Relaxed structures: Al0.6875Ga0.3125P/GaP on Al0.125Ga0.875P(001)

Each layer is strained to the substrate's lattice, and an alloy is one quasirandom cell.

A superlattice of the two layers (Al18Ga30P48), relaxed in r2SCAN:
96
Lattice="7.6919 0 0 0 7.6919 0 0 0 32.7049" pbc="T T T"
Al 0 0 0.689
Ga 3.846 0 0.686
Al 0 3.846 0.688
Al 3.846 3.846 0.691
P 1.923 0 2.058
P 5.768 0.001 2.057
P 1.923 3.846 2.056
P 5.769 3.846 2.056
Al 1.925 1.924 3.425
Al 5.767 1.924 3.425
Al 1.925 5.768 3.424
Al 5.767 5.768 3.423
P 0 1.922 4.793
P 3.846 1.922 4.795
P 3.847 5.77 4.792
P 7.69 5.771 4.79
Al 0.001 3.848 6.158
Ga 3.847 3.848 6.163
Al 0 7.69 6.161
Al 3.846 7.69 6.162
P 1.923 0 7.525
P 5.769 0 7.525
P 1.923 3.845 7.526
P 5.77 3.847 7.526
Al 1.924 1.921 8.89
Ga 5.766 1.922 8.891
Ga 1.925 5.769 8.891
Ga 5.767 5.77 8.891
P 0 1.924 10.255
P 3.845 1.924 10.257
P -0.001 5.768 10.256
P 3.846 5.767 10.257
Al 7.69 0 11.618
Al 3.848 3.845 11.625
Al 7.69 3.846 11.621
Ga 3.848 7.691 11.619
P 1.922 0 12.987
P 1.923 3.846 12.989
P 5.77 3.847 12.991
P 5.77 7.691 12.99
Al 1.924 1.922 14.355
Al 5.768 1.922 14.356
Al 1.924 5.77 14.356
Al 5.768 5.77 14.358
P 0 1.921 15.719
P 3.846 1.923 15.721
P 0 5.771 15.719
P 3.845 5.769 15.721
Ga 0 0 17.086
Ga 3.846 0 17.086
Ga 0 3.846 17.083
Ga 3.846 3.846 17.085
P 1.923 0 18.445
P 5.769 0 18.445
P 1.923 3.846 18.444
P 5.769 3.846 18.444
Ga 1.923 1.923 19.803
Ga 5.769 1.923 19.803
Ga 1.923 5.769 19.803
Ga 5.769 5.769 19.803
P 0 1.923 21.162
P 3.846 1.923 21.162
P 0 5.769 21.162
P 3.846 5.769 21.162
Ga 0 0 22.52
Ga 3.846 0 22.52
Ga 0 3.846 22.52
Ga 3.846 3.846 22.52
P 1.923 0 23.878
P 5.769 0 23.878
P 1.923 3.846 23.878
P 5.769 3.846 23.878
Ga 1.923 1.923 25.236
Ga 5.769 1.923 25.236
Ga 1.923 5.769 25.236
Ga 5.769 5.769 25.236
P 0 1.923 26.594
P 3.846 1.923 26.593
P 0 5.769 26.594
P 3.846 5.769 26.593
Ga 3.846 0 27.95
Ga 0 0 27.95
Ga 0 3.846 27.952
Ga 3.846 3.846 27.95
P 1.923 0 29.307
P 5.769 0 29.307
P 1.924 3.846 29.31
P 5.768 3.846 29.31
Ga 1.924 1.921 30.667
Ga 5.768 1.921 30.667
Ga 1.923 5.771 30.667
Ga 5.768 5.771 30.667
P 0 1.923 32.031
P 3.846 1.924 32.031
P 0 5.769 32.031
P 3.846 5.768 32.031
